Relaxed structures from a DFT study of a stack of SiO2 on 4H-SiC(1-100)

They can include metastable forms and reference structures, such as a clean host or a free molecule. Learned potentials proposed many of the starting structures, and made any amorphous part.

A periodic cell (C80H4O69Si112), relaxed in r2SCAN:
265
Lattice="12.3112 0 0 0 10.0772 0 -0.1149 0.7693 25.09" pbc="T T T"
Si 7.63 5.169 0.186
Si 4.535 5.281 0.172
C 7.767 7.074 0.204
C 1.496 7.186 0.237
C 4.612 7.195 0.153
H 3.042 10.034 0.173
Si 10.756 5.147 0.349
Si 1.486 5.296 0.312
C 10.748 7.039 0.371
Si 6.102 2.696 1.137
Si 3.034 2.786 1.122
C 9.159 4.545 1.128
C 6.081 4.58 1.052
Si 3.062 7.766 1.128
Si 6.169 7.776 1.053
Si 9.191 2.701 1.225
Si 12.301 2.655 1.158
C -0.004 4.54 1.174
C 3.041 4.68 1.183
Si 9.22 7.762 1.197
Si 12.287 7.764 1.182
C 3.049 9.634 1.197
C 12.24 9.643 1.192
C 6.173 9.659 1.159
C 9.198 9.658 1.178
Si 1.505 0.199 2.041
Si 4.599 0.208 2.022
C 1.534 2.091 2.031
C 4.557 2.106 2.004
Si 7.671 0.194 2.089
Si 10.729 0.19 2.095
C 7.639 2.09 2.068
C 10.749 2.085 2.072
Si 6.116 5.221 2.875
Si 9.186 5.216 2.915
Si 12.288 5.205 2.948
Si 3.051 5.255 2.947
C 3.059 7.143 2.917
C 6.154 7.121 2.853
C 9.213 7.113 2.948
C 12.291 7.106 2.942
Si 1.518 2.711 3.816
Si 4.576 2.714 3.798
Si 7.656 2.71 3.829
Si 10.747 2.708 3.834
C 1.516 4.601 3.841
C 4.59 4.605 3.805
C 7.649 4.598 3.801
C 10.733 4.595 3.816
Si 7.669 7.74 3.811
Si 10.752 7.736 3.836
Si 1.518 7.751 3.824
Si 4.608 7.757 3.783
C 1.505 9.639 3.821
C 4.6 9.645 3.804
C 7.673 9.628 3.846
C 10.741 9.625 3.853
Si 3.052 0.188 4.699
Si 6.129 0.191 4.708
Si 9.208 0.186 4.734
Si 12.284 0.189 4.722
C 3.049 2.085 4.7
C 6.117 2.085 4.692
C 9.204 2.083 4.718
C 12.286 2.086 4.711
Si 1.509 5.23 5.616
Si 4.591 5.231 5.583
Si 7.662 5.23 5.586
Si 10.739 5.229 5.597
C 1.514 7.125 5.608
C 4.601 7.128 5.572
C 7.67 7.122 5.589
C 10.749 7.12 5.61
Si 3.045 2.709 6.473
Si 6.126 2.708 6.461
Si 9.211 2.709 6.493
Si 12.278 2.711 6.485
C 3.055 4.6 6.495
C 6.123 4.596 6.466
C 9.206 4.599 6.483
C 12.271 4.6 6.499
Si -0.029 7.746 6.503
Si 3.061 7.746 6.483
Si 6.136 7.749 6.474
Si 9.21 7.747 6.491
C -0.029 9.634 6.498
C 3.049 9.635 6.48
C 6.133 9.636 6.481
C 9.215 9.635 6.505
C 4.59 2.081 7.33
C 1.499 2.084 7.36
C 7.665 2.084 7.356
C 10.752 2.092 7.398
Si 1.508 10.266 7.377
Si 4.591 10.263 7.356
Si 7.673 10.267 7.374
Si 10.752 10.27 7.398
Si 6.124 5.228 8.236
C 6.145 7.12 8.245
Si 3.055 5.226 8.284
Si 9.209 5.232 8.265
Si 12.263 5.229 8.284
C -0.036 7.122 8.29
C 3.063 7.121 8.271
C 9.212 7.125 8.269
Si 1.488 2.701 9.131
Si 4.594 2.708 9.084
Si 7.664 2.711 9.126
C 7.657 4.598 9.101
Si 4.623 7.735 9.145
C 4.597 9.619 9.124
C 7.681 9.637 9.147
Si 10.752 2.717 9.189
C 1.49 4.591 9.153
C 4.609 4.597 9.17
C 10.728 4.609 9.213
Si 1.515 7.746 9.156
Si 7.676 7.751 9.154
Si 10.732 7.752 9.187
C 1.503 9.633 9.158
C 10.757 9.641 9.178
C 3.053 2.05 9.918
C 6.11 2.073 9.964
C 9.197 2.083 10.026
Si 3.061 10.23 10.012
Si 6.129 10.267 9.999
C -0.014 2.101 10.113
Si -0.022 10.274 10.088
Si 9.217 10.277 10.051
Si 7.648 5.238 10.849
Si 1.484 5.238 10.922
C 1.519 7.129 10.936
C 4.665 7.116 10.932
C 7.681 7.136 10.94
Si 4.648 5.223 10.985
Si 10.719 5.261 11.022
C 10.713 7.154 10.997
Si 3.037 2.702 11.617
Si 6.068 2.679 11.718
C 3.034 4.59 11.749
Si 9.21 2.688 11.799
C 9.122 4.565 11.779
Si 3.111 7.7 11.78
Si -0.029 7.767 11.814
Si 6.174 7.803 11.835
C 3.074 9.571 11.798
C 6.138 9.677 11.767
C 9.221 9.696 11.842
Si -0.015 2.757 11.932
C 6.207 4.552 11.862
C -0.045 4.652 11.932
Si 9.176 7.819 11.88
C -0.019 9.629 11.886
C 4.516 2.091 12.596
C 7.604 2.118 12.636
C 1.612 2.051 12.653
C 10.735 2.09 12.722
Si 1.568 10.223 12.693
Si 4.592 10.278 12.658
Si 7.649 10.33 12.679
Si 10.761 10.294 12.796
O 8.698 4.946 13.152
O 3.282 6.928 13.235
O 12.24 7.108 13.318
Si 7.155 4.45 13.527
Si 2.99 5.336 13.457
O 6.382 7.494 13.465
O 8.974 7.563 13.513
Si 0.08 5.51 13.62
H 10.666 2.481 13.747
O 7.308 2.837 13.89
O 2.122 2.523 13.955
Si 3.767 2.775 14.13
H 4.626 9.82 14.062
O 1.562 5.248 14.2
O 1.721 9.717 14.224
O 7.609 9.72 14.195
O 4.006 4.403 14.33
Si 7.654 8.089 14.341
O 10.82 9.827 14.368
O 11.378 5.091 14.804
O 6.65 5.125 14.871
O 4.202 2.075 15.494
O 2.79 7.74 15.744
Si 1.756 8.998 15.668
O 7.647 7.809 15.935
Si 11.184 9.409 15.897
O 0.232 8.516 15.964
Si 11.33 4.685 16.369
Si 6.108 5.163 16.39
O 11.016 3.098 16.456
O 5.074 6.413 16.458
O 9.952 8.672 16.605
O 11.514 0.615 16.804
Si 3.985 7.529 16.834
O 2.275 10.098 16.754
Si 4.195 2.84 16.922
O 5.485 3.785 16.964
O 2.953 3.864 17.087
O 0.446 4.934 17.135
O 10.119 5.457 17.091
O 4.621 9.029 17.098
Si 8.502 8.351 17.244
O 7.416 5.272 17.284
Si 11.696 2.036 17.471
O 0.936 2.427 17.712
Si 3.583 10.151 17.726
Si 1.531 3.932 17.833
O 4.166 1.575 17.942
Si 8.798 5.536 18.024
O 7.771 9.64 17.961
O 3.25 7.103 18.22
O 8.674 7.147 18.354
O 11.032 2.148 18.933
O 8.899 4.368 19.163
O 3.181 9.593 19.197
O 1.81 4.34 19.37
Si 8.02 10.206 19.497
Si 3.334 8.014 19.561
O 9.595 9.794 19.613
O 7.893 1.788 19.783
O 4.819 7.776 20.145
Si 8.564 3.248 20.323
O 11.695 8.158 20.343
Si 11.284 2.161 20.535
O 2.088 7.601 20.478
O 7.016 9.317 20.471
Si 10.675 9.376 20.738
Si 1.208 4.341 20.87
O 0.206 3.081 21.015
O 11.543 10.718 21.042
O 9.908 2.788 21.109
O 0.387 5.736 21.063
Si 0.61 7.343 21.072
Si 6.113 8.068 21.065
O 6.937 6.675 21.234
O 7.784 4.178 21.442
O 2.442 4.149 21.938
O 9.676 8.982 21.939
Si 7.803 5.649 22.16
O 9.243 6.43 22.348
O 5.494 8.341 22.529
O 0.615 7.901 22.576
Si 9.377 7.897 23.066
O 2.938 8.964 23.111
Si 2.747 4.51 23.487
Si 1.408 8.794 23.644
Si 4.476 8.93 23.612
O 7.312 5.473 23.711
O 0.773 10.309 23.685
O 4.967 10.496 23.737
O 4.098 5.421 23.751
O 7.649 0.903 23.857
O 10.498 0.874 23.888
O 1.461 5.424 23.902
O 8.001 8.247 23.901
H 10.699 5.497 24.029
O 10.654 8.132 24.044
Si 11.987 1.042 24.563
Si 6.173 1.12 24.554
Si 9.073 1.209 24.599
O 2.862 3.264 24.564
O 5.962 2.73 24.747
O -0.089 2.661 24.766
O 9.083 2.832 24.813

A periodic cell (C80H4O69Si112), relaxed in HSE06:
265
Lattice="12.3112 0 0 0 10.0772 0 -0.1149 0.7693 25.09" pbc="T T T"
Si 7.629 5.168 0.197
Si 4.532 5.28 0.185
C 7.77 7.073 0.209
C 4.614 7.193 0.165
H 3.042 10.028 0.187
Si 1.485 5.294 0.329
C 1.496 7.184 0.253
Si 10.753 5.145 0.369
C 10.748 7.037 0.379
Si 3.032 2.786 1.132
C 9.156 4.542 1.142
C 6.08 4.577 1.062
Si 3.064 7.762 1.141
Si 6.172 7.771 1.065
Si 12.301 2.649 1.173
Si 6.102 2.692 1.151
Si 9.19 2.697 1.242
C -0.005 4.536 1.188
C 3.04 4.679 1.196
Si 9.22 7.757 1.212
Si 12.286 7.76 1.195
C 3.05 9.63 1.211
C 12.241 9.638 1.21
C 6.174 9.655 1.175
C 9.198 9.653 1.197
Si 4.599 0.203 2.033
C 1.535 2.087 2.04
C 4.556 2.102 2.013
Si 1.506 0.194 2.053
Si 7.67 0.19 2.103
Si 10.729 0.186 2.109
C 7.638 2.086 2.079
C 10.749 2.081 2.084
Si 6.115 5.218 2.882
Si 9.184 5.212 2.925
C 3.059 7.139 2.928
C 6.154 7.117 2.862
Si 12.288 5.201 2.958
Si 3.05 5.252 2.957
C 9.213 7.108 2.959
C 12.29 7.101 2.953
Si 1.518 2.707 3.822
Si 4.575 2.71 3.803
Si 7.656 2.707 3.836
Si 10.746 2.704 3.842
C 1.516 4.597 3.849
C 4.59 4.601 3.811
C 7.648 4.595 3.808
C 10.731 4.591 3.823
Si 1.518 7.747 3.831
Si 7.668 7.736 3.819
Si 10.752 7.732 3.844
Si 4.609 7.753 3.789
C 1.505 9.635 3.83
C 4.6 9.641 3.812
C 7.673 9.624 3.856
C 10.741 9.621 3.863
Si 3.052 0.185 4.703
Si 6.128 0.188 4.713
Si 9.208 0.182 4.739
Si 12.284 0.185 4.727
C 3.048 2.081 4.703
C 6.116 2.081 4.694
C 9.204 2.08 4.721
C 12.286 2.082 4.714
Si 1.508 5.227 5.62
Si 4.591 5.228 5.586
Si 7.661 5.226 5.589
Si 10.739 5.226 5.6
C 1.514 7.121 5.612
C 4.601 7.124 5.576
C 7.67 7.118 5.594
C 10.749 7.116 5.615
Si 3.044 2.706 6.472
Si 6.126 2.705 6.46
Si 9.211 2.706 6.493
Si 12.278 2.707 6.485
C 3.054 4.596 6.496
C 6.122 4.592 6.466
C 9.206 4.595 6.483
C 12.27 4.597 6.499
Si -0.029 7.742 6.505
Si 3.061 7.742 6.484
Si 6.135 7.746 6.475
Si 9.209 7.744 6.492
C -0.029 9.631 6.5
C 3.048 9.631 6.481
C 6.133 9.633 6.483
C 9.215 9.632 6.506
C 4.589 2.078 7.325
C 1.498 2.08 7.356
C 7.665 2.08 7.351
C 10.752 2.088 7.395
Si 1.508 10.262 7.375
Si 4.59 10.26 7.354
Si 7.673 10.264 7.371
Si 10.753 10.267 7.396
Si 6.122 5.225 8.232
C 6.145 7.117 8.243
Si 3.054 5.223 8.281
Si 9.209 5.229 8.261
Si 12.261 5.226 8.281
C -0.038 7.119 8.288
C 3.062 7.118 8.27
C 9.211 7.121 8.267
Si 1.487 2.697 9.123
Si 4.593 2.705 9.075
Si 7.664 2.708 9.117
C 1.488 4.588 9.146
C 7.656 4.596 9.092
Si 4.623 7.732 9.14
Si 7.676 7.749 9.148
C 4.597 9.616 9.118
C 7.682 9.634 9.141
Si 10.752 2.714 9.182
C 4.608 4.594 9.164
C 10.727 4.606 9.209
Si 1.513 7.743 9.151
Si 10.731 7.749 9.182
C 1.501 9.63 9.153
C 10.758 9.638 9.174
C 3.053 2.046 9.905
C 6.11 2.07 9.95
C 9.196 2.081 10.014
Si 3.061 10.227 10.004
Si 6.129 10.265 9.986
Si 9.218 10.275 10.041
C -0.014 2.098 10.103
Si -0.022 10.27 10.082
Si 7.648 5.235 10.837
Si 1.48 5.235 10.912
C 1.517 7.126 10.928
C 4.666 7.114 10.924
C 7.681 7.135 10.931
Si 4.648 5.22 10.973
Si 10.715 5.257 11.014
C 10.709 7.151 10.989
Si 3.035 2.699 11.6
Si 6.068 2.677 11.701
C 3.032 4.587 11.733
Si 9.209 2.687 11.784
C 6.207 4.549 11.845
C 9.118 4.565 11.776
Si 3.11 7.696 11.766
Si -0.032 7.761 11.804
Si 6.176 7.807 11.824
C 3.075 9.568 11.785
C 6.139 9.68 11.751
C 9.222 9.698 11.83
Si -0.013 2.752 11.917
C -0.048 4.648 11.922
Si 9.173 7.822 11.867
C -0.018 9.626 11.879
C 1.615 2.051 12.644
C 4.514 2.093 12.578
C 7.603 2.124 12.624
Si 4.592 10.281 12.639
C 10.735 2.088 12.705
Si 1.571 10.222 12.682
Si 7.649 10.335 12.659
Si 10.762 10.294 12.785
O 8.693 4.944 13.129
O 3.28 6.923 13.218
O 12.232 7.1 13.303
Si 2.985 5.334 13.436
Si 7.153 4.446 13.505
O 6.385 7.509 13.452
O 8.969 7.571 13.497
Si 0.078 5.506 13.609
H 10.667 2.479 13.729
O 2.121 2.527 13.924
O 7.314 2.836 13.862
H 4.632 9.831 14.044
Si 3.76 2.78 14.11
O 1.561 5.249 14.179
O 1.735 9.718 14.212
O 7.609 9.732 14.174
O 3.996 4.404 14.309
Si 7.656 8.106 14.324
O 10.823 9.837 14.36
O 6.629 5.12 14.84
O 11.392 5.091 14.808
O 4.193 2.09 15.477
O 2.795 7.746 15.743
Si 1.767 9.006 15.659
O 7.657 7.835 15.918
Si 11.189 9.422 15.887
O 0.24 8.538 15.954
Si 11.346 4.686 16.372
Si 6.11 5.164 16.365
O 11.028 3.102 16.456
O 5.079 6.413 16.453
O 9.96 8.686 16.601
O 2.294 10.102 16.742
O 11.516 0.626 16.794
Si 3.992 7.53 16.828
Si 4.204 2.842 16.91
O 5.49 3.79 16.948
O 2.962 3.855 17.106
O 0.46 4.929 17.139
O 10.138 5.451 17.102
O 4.632 9.027 17.083
O 7.436 5.27 17.23
Si 8.509 8.36 17.232
Si 11.702 2.039 17.471
O 0.939 2.427 17.715
Si 3.602 10.152 17.709
Si 1.538 3.926 17.843
O 4.195 1.57 17.917
Si 8.797 5.535 18.002
O 7.784 9.642 17.966
O 3.265 7.113 18.218
O 8.671 7.143 18.325
O 11.04 2.146 18.932
O 8.865 4.371 19.146
O 3.203 9.605 19.181
O 1.81 4.332 19.38
Si 8.012 10.21 19.503
Si 3.339 8.028 19.554
O 9.581 9.797 19.642
O 7.881 1.793 19.784
O 4.812 7.78 20.156
Si 8.546 3.259 20.314
O 11.697 8.181 20.366
Si 11.275 2.178 20.533
O 2.082 7.637 20.461
O 7.003 9.322 20.469
Si 10.668 9.39 20.761
Si 1.206 4.351 20.877
O 0.188 3.104 21.019
O 11.523 0.663 21.056
O 9.897 2.81 21.088
O 0.404 5.756 21.056
Si 0.618 7.364 21.074
Si 6.103 8.078 21.073
O 6.928 6.688 21.255
O 7.776 4.193 21.435
O 2.43 4.154 21.955
O 9.681 8.979 21.964
Si 7.794 5.655 22.17
O 9.233 6.433 22.361
O 5.485 8.36 22.533
O 0.636 7.904 22.584
Si 9.375 7.893 23.084
O 2.939 8.982 23.14
Si 2.741 4.513 23.503
Si 4.477 8.938 23.629
O 7.314 5.473 23.722
Si 1.41 8.797 23.662
O 0.765 10.304 23.705
O 4.09 5.423 23.767
O 4.973 10.499 23.759
O 7.651 0.902 23.883
O 10.495 0.871 23.916
O 1.458 5.424 23.922
O 8.004 8.24 23.927
H 10.69 5.5 24.048
O 10.648 8.113 24.065
Si 11.984 1.038 24.585
Si 6.177 1.12 24.574
Si 9.073 1.208 24.624
O 2.859 3.268 24.577
O -0.091 2.654 24.785
O 5.964 2.726 24.764
O 9.084 2.828 24.832
